Relaxed structures from a DFT study of MeOH adsorbed on fluorinated bixbyite Y2O3(111), with 3.1 bridging F per nm²

They can include metastable forms and reference structures, such as a clean host or a free molecule. Learned potentials proposed many of the starting structures, and made any amorphous part.

A slab (CF12H4O67Y48), relaxed in r2SCAN+rVV10 with the first 43 atoms held:
132
Lattice="14.9658 0 0 -7.4829 12.9608 0 0 0 26" pbc="T T F"
F 4.047 0.017 5.001
F 12.923 3.493 5
F 5.474 9.456 5.006
F 0.049 6.609 5.212
F -1.782 9.61 5.212
F 1.732 9.696 5.212
O 3.622 6.319 5.573
O -3.82 6.661 5.574
O 0.197 12.935 5.573
O 10.936 0.109 5.799
O 9.258 3.16 5.781
O 2.113 3.43 5.799
O 5.593 3.358 5.781
O 7.597 6.435 5.781
O 9.4 9.412 5.8
Y -1.974 5.538 6.064
Y 3.67 8.479 6.064
Y -1.698 11.896 6.064
Y 3.773 2.04 6.223
Y 7.346 2.067 6.154
Y 11.31 2.242 6.223
Y 9.499 5.325 6.154
Y 5.602 5.561 6.154
Y 7.366 8.671 6.223
Y 0 8.637 6.348
Y 1.764 5.469 6.401
Y -3.626 8.694 6.401
Y 1.86 11.75 6.401
Y 0.272 2.369 6.498
Y -5.563 11.536 6.499
Y 5.291 12.004 6.497
O 1.866 0.789 6.745
O 13.347 1.215 6.743
O 7.237 10.947 6.746
O 5.519 0.789 7.097
O 11.52 4.381 7.097
O -0.263 4.499 7.071
O 5.409 7.783 7.095
O 3.713 10.479 7.072
O -3.451 10.934 7.072
O -1.658 7.551 7.281
O 1.77 7.746 7.28
O -0.112 10.617 7.281
O 7.577 2.321 8.295
O 5.694 5.234 8.298
O 9.158 5.4 8.294
O 11.046 1.948 8.454
O 3.649 2.416 8.461
O 7.748 8.585 8.457
O 2.029 5.148 8.618
O -4.048 8.623 8.616
O 2.012 12.149 8.61
O 0.251 2.145 8.721
O -5.746 11.662 8.725
O 5.5 12.102 8.72
Y 2.117 0.927 9.099
Y 13.1 1.364 9.097
Y 7.233 10.657 9.096
Y 5.636 1.328 9.188
Y 10.99 4.211 9.183
Y 5.811 7.41 9.188
Y -0.001 4.324 9.305
Y 7.478 4.317 9.346
Y -3.733 10.783 9.318
Y 3.736 10.804 9.3
Y 9.152 1.233 9.438
Y 3.969 4.417 9.45
Y 9.317 7.304 9.441
Y 1.864 7.267 9.507
Y -2.134 7.713 9.513
Y 0.255 10.95 9.496
O -0.264 6.498 9.886
O 1.988 9.491 9.875
O -1.716 9.928 9.854
O 12.941 3.481 9.996
O 5.473 9.466 9.995
O -3.457 12.959 9.999
O 7.226 0.067 10.154
O 11.292 6.209 10.158
O 3.918 6.679 10.171
O 5.788 3.217 10.372
O 9.277 3.403 10.363
O 7.37 6.332 10.37
O 13.2 0.88 11.329
O 1.65 1.089 11.331
O 7.604 10.979 11.332
O 9.583 0.871 11.519
O 0.271 4.167 11.541
O 3.443 4.239 11.533
O 9.435 7.863 11.52
O 3.742 11.122 11.536
O -4 10.615 11.585
O 1.608 7.417 11.85
O 0.285 10.691 11.836
O -1.927 7.852 11.851
Y -0.301 6.289 12.103
Y 2.189 9.582 12.094
Y -1.844 10.095 12.129
Y -1.752 3.162 12.202
Y 5.607 9.857 12.2
Y -3.862 12.894 12.205
Y -7.482 12.959 12.261
Y 3.644 6.377 12.408
Y 11.156 6.567 12.387
Y 0.149 12.959 12.39
Y 9.373 3.07 12.512
Y 5.455 3.305 12.522
Y 7.606 6.571 12.52
Y 9.141 9.703 12.545
Y 11.309 0.163 12.555
Y 1.966 3.092 12.557
O -2.123 5.202 12.8
O 4.02 8.524 12.803
O -1.894 12.241 12.771
O 7.376 2.212 12.881
O 9.357 5.268 12.865
O 5.693 5.474 12.884
O 7.255 8.672 13.048
O 3.802 1.96 13.068
O 11.367 2.318 13.061
F -0.051 2.03 13.402
F 5.748 11.896 13.4
F -5.699 11.979 13.413
F 2.064 5.131 13.641
F 2.01 12.213 13.648
F -4.333 8.397 13.838
H -2.967 9.012 14.412
O -2.125 9.53 14.453
C -2.197 10.455 15.544
H -3.099 11.069 15.48
H -1.332 11.112 15.477
H -2.18 9.919 16.494

A slab (CF12H4O67Y48), relaxed in r2SCAN+rVV10 with the first 43 atoms held:
132
Lattice="14.9658 0 0 -7.4829 12.9608 0 0 0 26" pbc="T T F"
F 4.047 0.017 5.001
F 12.923 3.493 5
F 5.474 9.456 5.006
F 0.049 6.609 5.212
F -1.782 9.61 5.212
F 1.732 9.696 5.212
O 3.622 6.319 5.573
O -3.82 6.661 5.574
O 0.197 12.935 5.573
O 10.936 0.109 5.799
O 9.258 3.16 5.781
O 2.113 3.43 5.799
O 5.593 3.358 5.781
O 7.597 6.435 5.781
O 9.4 9.412 5.8
Y -1.974 5.538 6.064
Y 3.67 8.479 6.064
Y -1.698 11.896 6.064
Y 3.773 2.04 6.223
Y 7.346 2.067 6.154
Y 11.31 2.242 6.223
Y 9.499 5.325 6.154
Y 5.602 5.561 6.154
Y 7.366 8.671 6.223
Y 0 8.637 6.348
Y 1.764 5.469 6.401
Y -3.626 8.694 6.401
Y 1.86 11.75 6.401
Y 0.272 2.369 6.498
Y -5.563 11.536 6.499
Y 5.291 12.004 6.497
O 1.866 0.789 6.745
O 13.347 1.215 6.743
O 7.237 10.947 6.746
O 5.519 0.789 7.097
O 11.52 4.381 7.097
O -0.263 4.499 7.071
O 5.409 7.783 7.095
O 3.713 10.479 7.072
O -3.451 10.934 7.072
O -1.658 7.551 7.281
O 1.77 7.746 7.28
O -0.112 10.617 7.281
O 7.582 2.325 8.294
O 5.707 5.234 8.295
O 9.17 5.409 8.299
O 11.046 1.953 8.458
O 3.649 2.416 8.455
O 7.753 8.588 8.46
O 2.034 5.14 8.609
O -4.037 8.626 8.619
O 2.01 12.151 8.617
O 0.25 2.141 8.72
O -5.747 11.666 8.722
O 5.492 12.102 8.724
Y 2.118 0.929 9.098
Y 13.097 1.364 9.095
Y 7.23 10.66 9.099
Y 5.637 1.333 9.184
Y 10.996 4.219 9.189
Y 5.817 7.412 9.187
Y 0.007 4.318 9.299
Y 7.485 4.322 9.346
Y -3.736 10.795 9.306
Y 3.724 10.799 9.318
Y 9.152 1.235 9.441
Y 3.977 4.414 9.438
Y 9.325 7.311 9.45
Y 1.874 7.261 9.496
Y -2.12 7.708 9.508
Y 0.265 10.948 9.513
O -0.255 6.488 9.874
O 1.975 9.479 9.854
O -1.721 9.936 9.886
O 4.029 0.009 9.998
O 12.946 3.483 9.994
O 5.47 9.471 9.998
O 7.216 0.073 10.159
O 11.31 6.223 10.171
O 3.93 6.664 10.153
O 5.794 3.221 10.363
O 9.283 3.408 10.37
O 7.376 6.336 10.371
O 13.191 0.881 11.332
O 1.648 1.085 11.33
O 7.603 10.983 11.331
O 9.576 0.854 11.52
O 0.28 4.153 11.534
O 3.447 4.222 11.52
O 9.434 7.855 11.534
O -4.007 10.638 11.542
O 3.712 11.113 11.585
O 1.635 7.364 11.835
O -1.861 7.855 11.851
O 0.283 10.699 11.852
Y -0.277 6.269 12.094
Y 2.184 9.507 12.128
Y -1.883 10.072 12.104
Y -1.748 3.172 12.199
Y 5.617 9.854 12.204
Y -3.866 12.892 12.203
Y 7.483 12.956 12.261
Y 7.595 0.011 12.387
Y 3.666 6.348 12.389
Y -3.78 6.612 12.408
Y 11.318 0.189 12.545
Y 9.372 3.084 12.52
Y 5.457 3.304 12.512
Y 7.619 6.579 12.521
Y 1.971 3.08 12.555
Y 9.18 9.708 12.558
O -2.109 5.212 12.802
O 4.068 8.475 12.768
O -1.913 12.193 12.801
O 7.369 2.219 12.865
O 9.379 5.289 12.884
O 5.712 5.462 12.881
O 11.367 2.337 13.048
O 3.809 1.953 13.062
O 7.281 8.684 13.068
F -0.052 2.03 13.401
F 5.742 11.902 13.413
F -5.697 11.985 13.403
F 2.086 5.111 13.646
F -4.07 8.602 13.642
F 1.957 12.508 13.836
H 1.817 11.016 14.416
O 1.845 10.028 14.456
H 2.814 8.548 15.481
C 2.683 9.626 15.545
H 3.667 10.097 15.478
H 2.212 9.884 16.495

A slab (CF12H4O67Y48), relaxed in r2SCAN+rVV10 with the first 43 atoms held:
132
Lattice="14.9658 0 0 -7.4829 12.9608 0 0 0 26" pbc="T T F"
F 4.047 0.017 5.001
F 12.923 3.493 5
F 5.474 9.456 5.006
F 0.049 6.609 5.212
F -1.782 9.61 5.212
F 1.732 9.696 5.212
O 3.622 6.319 5.573
O -3.82 6.661 5.574
O 0.197 12.935 5.573
O 10.936 0.109 5.799
O 9.258 3.16 5.781
O 2.113 3.43 5.799
O 5.593 3.358 5.781
O 7.597 6.435 5.781
O 9.4 9.412 5.8
Y -1.974 5.538 6.064
Y 3.67 8.479 6.064
Y -1.698 11.896 6.064
Y 3.773 2.04 6.223
Y 7.346 2.067 6.154
Y 11.31 2.242 6.223
Y 9.499 5.325 6.154
Y 5.602 5.561 6.154
Y 7.366 8.671 6.223
Y 0 8.637 6.348
Y 1.764 5.469 6.401
Y -3.626 8.694 6.401
Y 1.86 11.75 6.401
Y 0.272 2.369 6.498
Y -5.563 11.536 6.499
Y 5.291 12.004 6.497
O 1.866 0.789 6.745
O 13.347 1.215 6.743
O 7.237 10.947 6.746
O 5.519 0.789 7.097
O 11.52 4.381 7.097
O -0.263 4.499 7.071
O 5.409 7.783 7.095
O 3.713 10.479 7.072
O -3.451 10.934 7.072
O -1.658 7.551 7.281
O 1.77 7.746 7.28
O -0.112 10.617 7.281
O 7.578 2.319 8.298
O 5.693 5.232 8.299
O 9.161 5.399 8.294
O 11.042 1.947 8.458
O 3.649 2.419 8.463
O 7.751 8.585 8.457
O 2.032 5.151 8.618
O -4.044 8.62 8.615
O 2.004 12.15 8.614
O 0.252 2.141 8.72
O -5.743 11.664 8.724
O 5.499 12.102 8.719
Y 2.118 0.927 9.098
Y 13.099 1.363 9.096
Y 7.234 10.657 9.098
Y 5.635 1.336 9.187
Y 10.99 4.212 9.187
Y 5.815 7.411 9.187
Y 0.002 4.322 9.3
Y 7.478 4.319 9.346
Y -3.729 10.783 9.312
Y 3.734 10.802 9.3
Y 9.15 1.232 9.445
Y 9.322 7.304 9.441
Y 3.968 4.422 9.456
Y 1.866 7.278 9.51
Y -2.123 7.697 9.508
Y 0.242 10.947 9.504
O -0.25 6.489 9.887
O 1.981 9.503 9.882
O -1.727 9.911 9.862
O 4.035 0.003 10.005
O 12.94 3.48 9.994
O 5.476 9.464 9.995
O 7.212 0.069 10.17
O 11.299 6.212 10.165
O 3.921 6.684 10.172
O 5.787 3.223 10.375
O 9.276 3.404 10.368
O 7.37 6.329 10.368
O 13.197 0.879 11.329
O 1.656 1.089 11.333
O 7.608 10.984 11.329
O 9.573 0.866 11.533
O 0.271 4.146 11.527
O 3.442 4.251 11.545
O 9.429 7.854 11.517
O 3.751 11.127 11.526
O -3.992 10.635 11.566
O 1.614 7.44 11.845
O -1.881 7.832 11.848
O 0.242 10.685 11.82
Y -0.263 6.263 12.113
Y 2.176 9.614 12.111
Y -1.887 10.022 12.137
Y -1.756 3.163 12.201
Y 5.615 9.857 12.2
Y -3.865 12.902 12.203
Y -7.481 12.956 12.259
Y 3.64 6.398 12.404
Y -3.791 6.593 12.404
Y 0.146 12.944 12.391
Y 11.314 0.159 12.549
Y 9.37 3.075 12.518
Y 5.457 3.316 12.524
Y 7.613 6.575 12.518
Y 1.962 3.091 12.553
Y 9.173 9.696 12.553
O -2.108 5.204 12.807
O 4.014 8.541 12.805
O 7.373 2.207 12.883
O 9.368 5.279 12.879
O 5.691 5.485 12.887
O -1.908 12.235 12.881
O 3.803 1.966 13.065
O 11.363 2.316 13.06
O 7.27 8.677 13.054
F -0.052 2.031 13.401
F 5.749 11.898 13.401
F -5.689 11.986 13.405
F 1.976 5.171 13.596
F 2.017 12.123 13.6
F -4.165 8.524 13.679
H -1.726 11.244 14.265
O -1.599 10.289 14.533
C -2.325 9.981 15.722
H -3.344 10.371 15.673
H -2.38 8.899 15.809
H -1.814 10.394 16.595
